Relaxed point defects in InScO3 (R-3)

Each is one defect in a periodic cell, named by the atoms that it adds and removes. Nearby atoms may have rearranged, and its site needn't be the most stable one. Unless it was free, the lattice is the bulk crystal's, which may come from another functional.

One interstitial H atom (HIn12O36Sc12, charge +1), relaxed in r2SCAN:
61
Lattice="-2.7091 7.8205 -4.8031 -5.4182 6.2564 4.8031 5.4182 6.2564 4.8031" pbc="T T T"
O -1.603 9.318 -3.573
Sc -2.772 7.842 -2.723
O -0.849 4.5 -1.217
O -3.542 9.17 -1.219
O -0.763 11.073 -1.244
O -0.958 7.949 -1.083
In -2.705 10.931 -0.382
In 0.05 6.156 -0.313
H -0.729 8.496 -0.295
In -0.009 12.496 0.344
In -0.003 3.087 0.363
In -2.827 7.775 0.435
In -5.407 12.508 0.352
O -1.93 2.962 1.243
O -1.627 6.214 1.217
O -4.727 7.671 1.234
O 0.748 7.685 1.19
O -1.822 9.501 1.164
O -4.32 10.884 1.213
O 1.1 10.924 1.24
O -1.936 12.34 1.212
O 0.834 14.244 1.226
O -4.563 14.267 1.203
O -1.616 15.596 1.227
O 0.824 4.837 1.252
O -7.319 12.4 1.281
Sc -2.715 4.674 2.093
Sc 2.699 4.732 2.096
Sc -5.45 9.392 2.105
Sc 0.028 9.393 2.133
Sc -2.696 14.054 2.086
Sc -5.322 15.743 2.566
Sc -0.019 6.25 2.72
Sc -2.711 10.932 2.68
Sc 2.707 10.962 2.714
Sc -0.018 15.643 2.72
O -1.095 4.72 3.573
O -3.555 6.066 3.557
O 1.857 6.076 3.572
O -0.767 7.964 3.578
O 4.635 7.956 3.59
O -3.807 9.411 3.56
O 1.625 9.427 3.583
O -0.845 10.758 3.557
O -3.483 12.634 3.564
O 1.954 12.684 3.596
O -1.1 14.103 3.567
O -3.542 15.472 3.553
O -0.783 17.349 3.583
In -2.711 7.807 4.393
In 2.703 7.816 4.449
In -0.028 12.497 4.434
In -2.708 17.216 4.463
In -2.716 14.091 5.147
In 0.015 9.382 5.16
O -1.938 9.284 5.98
O 0.837 11.138 6.015
O -1.64 12.483 6.023
O -1.887 15.835 6.032
Sc -0.016 12.505 7.513
O -1.1 10.978 8.379

One interstitial H atom (HIn12O36Sc12, charge -1), loosely relaxed in r2SCAN:
61
Lattice="-2.7091 7.8205 -4.8031 -5.4182 6.2564 4.8031 5.4182 6.2564 4.8031" pbc="T T T"
O -1.559 9.192 -3.629
Sc -2.718 7.792 -2.688
H -2.712 10.94 -2.407
O -0.839 4.482 -1.183
O -1.097 7.85 -1.225
O -3.647 9.061 -1.18
O -0.613 11.068 -1.179
In -2.713 10.941 -0.535
In 0.005 6.251 -0.375
In -2.72 7.811 0.367
In -5.42 12.512 0.366
In 0.004 12.505 0.36
In -0.002 3.122 0.527
O -2.103 2.995 1.169
O 0.934 5.002 1.17
O -1.618 6.212 1.216
O 0.763 7.725 1.192
O -1.874 9.58 1.174
O -4.329 10.882 1.192
O 1.113 10.92 1.243
O -1.952 12.345 1.166
O -4.55 14.245 1.222
O 0.835 14.251 1.221
O -1.658 15.57 1.197
O -4.644 7.67 1.26
O -7.336 12.333 1.257
Sc -2.727 4.698 2.109
Sc 2.726 4.684 2.105
Sc -5.411 9.383 2.146
Sc -0.015 9.403 2.069
Sc -2.707 14.047 2.07
Sc -2.72 10.936 2.647
Sc 0.003 6.27 2.678
Sc 2.72 10.916 2.726
Sc -5.406 15.62 2.684
Sc -0.022 15.633 2.688
O -0.797 7.986 3.537
O 1.591 9.399 3.55
O -3.489 12.649 3.535
O -1.156 4.87 3.619
O -3.582 6.073 3.572
O 1.869 6.068 3.571
O 4.656 7.974 3.628
O -3.803 9.437 3.601
O -0.854 10.781 3.556
O 1.941 12.594 3.602
O -1.099 14.087 3.559
O -3.528 15.451 3.563
O -0.779 17.342 3.583
In -2.713 7.807 4.427
In 2.7 7.814 4.433
In 0.001 12.512 4.456
In -2.71 17.195 4.458
In -0.004 9.38 5.138
In -2.714 14.064 5.141
O -1.935 9.232 6.013
O 0.813 11.125 6.034
O -1.615 12.489 6.038
O -1.86 15.795 6.042
Sc -0.007 12.528 7.527
O -1.057 11.005 8.4

One interstitial H atom (HIn26O78Sc26, atomic moments summing to 0.7 μB), relaxed in r2SCAN:
131
Lattice="-2.7091 10.9487 4.8031 10.8364 -3.1282 4.8031 8.1273 7.8205 -4.8031" pbc="T T T"
Sc 8.13 7.82 -2.706
Sc 8.123 4.695 -2.096
Sc 5.417 9.384 -2.099
Sc 10.837 9.383 -2.098
O 4.578 4.511 -1.225
O 9.985 4.515 -1.223
O 7.349 6.402 -1.228
O 12.768 6.404 -1.23
O 4.329 7.858 -1.228
O 9.748 7.858 -1.227
O 7.284 9.202 -1.229
O 10.055 11.094 -1.235
O 7.036 12.549 -1.233
In 2.71 1.562 -0.353
In 5.419 6.257 -0.354
In 10.838 6.254 -0.353
In 16.252 6.255 -0.355
In 8.121 10.946 -0.361
In 5.417 15.638 -0.353
In 10.836 12.514 0.331
In 5.42 3.129 0.355
In 10.833 3.133 0.361
In 2.709 7.822 0.355
In 8.129 7.821 0.353
In 13.544 7.822 0.354
In 5.421 12.515 0.354
O 3.55 0.18 1.226
O 1.09 1.528 1.228
O 6.509 1.527 1.225
O 11.926 1.531 1.236
O 3.487 2.984 1.226
O 8.902 2.986 1.227
O 14.328 2.981 1.237
O 0.841 4.873 1.225
O 6.259 4.874 1.23
O 11.677 4.874 1.234
O 17.099 4.874 1.228
O 3.799 6.22 1.226
O 9.216 6.22 1.228
O 14.634 6.217 1.227
O 0.776 7.677 1.228
O 6.198 7.676 1.226
O 11.614 7.671 1.23
O 17.032 7.674 1.226
O 3.551 9.566 1.227
O 8.97 9.568 1.224
O 14.399 9.561 1.223
O 6.501 10.906 1.223
O 11.937 10.875 1.2
O 3.486 12.372 1.224
O 8.867 12.379 1.201
O 6.26 14.26 1.231
O 3.802 15.605 1.232
O 9.221 15.603 1.224
O 6.198 17.062 1.228
Sc 5.417 0.003 2.095
Sc 2.708 4.693 2.09
Sc 8.125 4.694 2.098
Sc 13.544 4.692 2.1
Sc 5.418 9.382 2.095
Sc 10.835 9.375 2.103
Sc 16.261 9.382 2.094
Sc 2.712 14.079 2.097
Sc 8.126 14.084 2.105
H 10.835 12.512 2.402
Sc 8.126 1.563 2.703
Sc 13.545 1.563 2.717
Sc -0.003 6.256 2.706
Sc 5.418 6.26 2.706
Sc 10.835 6.251 2.708
Sc 8.122 10.946 2.7
Sc 13.55 10.942 2.698
Sc 2.71 10.952 2.702
Sc 10.838 15.648 2.699
O 10.057 -1.42 3.578
O 7.037 0.036 3.574
O 12.455 0.035 3.579
O 4.577 1.381 3.57
O 9.994 1.383 3.573
O 7.353 3.271 3.574
O 12.768 3.272 3.579
O 4.33 4.725 3.569
O 9.744 4.727 3.576
O 1.87 6.079 3.568
O 7.284 6.076 3.577
O 12.703 6.076 3.578
O -0.776 7.963 3.578
O 4.641 7.968 3.57
O 10.06 7.953 3.58
O 15.478 7.964 3.575
O 1.62 9.425 3.574
O 7.035 9.42 3.574
O 12.453 9.423 3.578
O 9.969 10.739 3.603
O -0.841 10.768 3.576
O 4.576 10.769 3.572
O 15.415 10.765 3.572
O 12.807 12.646 3.602
O 1.932 12.657 3.575
O 7.354 12.657 3.577
O 4.329 14.114 3.578
O 9.738 14.15 3.604
O 15.174 14.12 3.58
O 12.702 15.456 3.579
In 5.423 3.122 4.443
In 10.834 3.127 4.448
In 2.711 7.826 4.44
In 13.546 7.821 4.448
In 5.418 12.511 4.447
In 8.127 7.822 4.452
In 10.838 12.511 4.474
In 10.834 0 5.157
In 8.126 4.693 5.158
In 0.002 9.386 5.157
In 5.418 9.384 5.156
In 10.835 9.378 5.165
In 13.552 14.078 5.164
O 9.217 3.093 6.029
O 6.192 4.548 6.028
O 8.969 6.436 6.033
O 3.578 6.466 6.003
O 6.511 7.786 6.033
O 11.927 7.78 6.03
O 8.905 9.238 6.037
O 3.485 9.251 6.025
O 6.262 11.129 6.029
O 11.675 11.125 6.041
Sc 5.426 6.259 6.907
Sc 10.835 6.255 6.902
Sc 8.128 10.945 6.901
Sc 8.129 7.824 7.511
